Relaxed structures from a DFT study of gaseous Ti(vinyl)4; name: tetravinyltitanium

They can include metastable forms and fragments. An ion may have rearranged or come apart. Learned potentials proposed many of the starting structures.

The neutral form of Ti(vinyl)4 (8 C, 12 H and 1 Ti atoms, singlet), relaxed in ωB97X-D3(BJ):
21
pbc="F F F"
Ti -0.134 -0.347 0.101
C 0.997 2.361 -0.668
C -0.001 1.483 -0.853
H 1.818 2.167 0.034
H 1.052 3.316 -1.21
H -0.78 1.758 -1.584
C 0.901 -1.703 -2.037
C -0.253 -1.773 -1.354
H 1.675 -0.959 -1.782
H 1.161 -2.356 -2.883
H -1.006 -2.521 -1.634
C -2.865 -0.188 0.343
C -1.85 -0.327 1.212
H -2.686 -0.108 -0.742
H -3.925 -0.146 0.632
H -2.063 -0.407 2.285
C 1.4 0.286 2.25
C 1.518 -0.625 1.27
H 2.119 0.412 3.073
H 0.55 0.99 2.28
H 2.371 -1.314 1.265

The cation of Ti(vinyl)4 (8 C, 12 H and 1 Ti atoms, charge +1, doublet), relaxed in ωB97X-D3(BJ):
21
pbc="F F F"
Ti 0.289 -0.376 0.044
C 0.579 2.09 -0.632
C -0.697 1.631 -0.747
H 1.017 2.321 0.347
H 1.171 2.35 -1.514
H -1.124 1.443 -1.741
C 0.562 -1.399 -2.002
C 0.121 -2.087 -0.943
H 0.871 -0.321 -1.911
H 0.721 -1.74 -3.031
H -0.131 -3.15 -0.965
C -2.227 0.049 0.381
C -1.465 1.176 0.418
H -2.451 -0.459 -0.565
H -2.731 -0.325 1.277
H -1.287 1.687 1.374
C 0.969 -0.588 2.236
C 1.862 -0.49 1.245
H 1.139 -0.674 3.315
H -0.136 -0.631 2.024
H 2.945 -0.507 1.393

The anion of Ti(vinyl)4 (8 C, 12 H and 1 Ti atoms, charge -1, doublet), relaxed in ωB97X-D3(BJ):
21
pbc="F F F"
Ti -0.151 -0.13 0.123
C 1.287 2.601 -0.633
C 0.221 1.786 -0.77
H 2.126 2.346 0.032
H 1.398 3.559 -1.168
H -0.545 2.163 -1.478
C 0.472 -1.416 -2.585
C -0.043 -1.679 -1.367
H 0.793 -0.4 -2.864
H 0.614 -2.179 -3.371
H -0.332 -2.737 -1.21
C -3.109 -1.133 0.436
C -2.152 -0.281 0.858
H -2.917 -1.859 -0.368
H -4.13 -1.164 0.855
H -2.474 0.397 1.674
C 1.953 0.426 2.439
C 1.18 -0.454 1.77
H 2.584 0.153 3.302
H 1.995 1.488 2.156
H 1.229 -1.488 2.17

The neutral form of Ti(vinyl)3 (6 C, 9 H and 1 Ti atoms, doublet), relaxed in ωB97X-D3(BJ):
16
pbc="F F F"
Ti -0.068 0.009 -0.089
C 0.726 1.224 1.858
C -0.551 1.284 1.452
H 1.165 1.637 2.776
H 1.501 0.72 1.225
H -1.307 1.793 2.06
C 0.406 0.749 -2.267
C 1.409 0.571 -1.397
H -0.648 0.455 -2.006
H 0.44 1.157 -3.285
H 2.432 0.864 -1.655
C -0.885 -2.114 0.635
C -1.328 -1.555 -0.5
H -0.227 -1.551 1.346
H -1.091 -3.119 1.023
H -1.975 -2.124 -1.176

The cation of Ti(vinyl)3 (6 C, 9 H and 1 Ti atoms, charge +1, singlet), relaxed in ωB97X-D3(BJ):
16
pbc="F F F"
Ti -0.172 0.05 -0.008
C 0.433 1.211 1.866
C -0.611 1.607 1.137
H 0.774 1.567 2.845
H 1.146 0.412 1.495
H -1.306 2.403 1.416
C 0.405 0.796 -2.065
C 1.322 0.224 -1.284
H -0.672 0.925 -1.746
H 0.521 1.207 -3.074
H 2.37 0.079 -1.554
C -0.46 -2.186 0.372
C -1.419 -1.476 -0.223
H 0.574 -1.757 0.546
H -0.484 -3.217 0.741
H -2.419 -1.846 -0.463

The anion of Ti(vinyl)3 (6 C, 9 H and 1 Ti atoms, charge -1, triplet), relaxed in ωB97X-D3(BJ):
16
pbc="F F F"
Ti 0.014 -0.329 -0.557
C 0.399 1.797 1.91
C -0.073 0.625 1.429
H 0.252 2.144 2.949
H 0.974 2.495 1.279
H -0.633 0.056 2.204
C 2.361 0.759 -1.255
C 1.478 0.151 -2.079
H 3.354 1.146 -1.545
H 2.127 0.92 -0.184
H 1.806 0.032 -3.125
C -2.593 -1.853 0.178
C -1.632 -1.754 -0.768
H -3.472 -2.518 0.102
H -2.549 -1.262 1.107
H -1.813 -2.408 -1.645
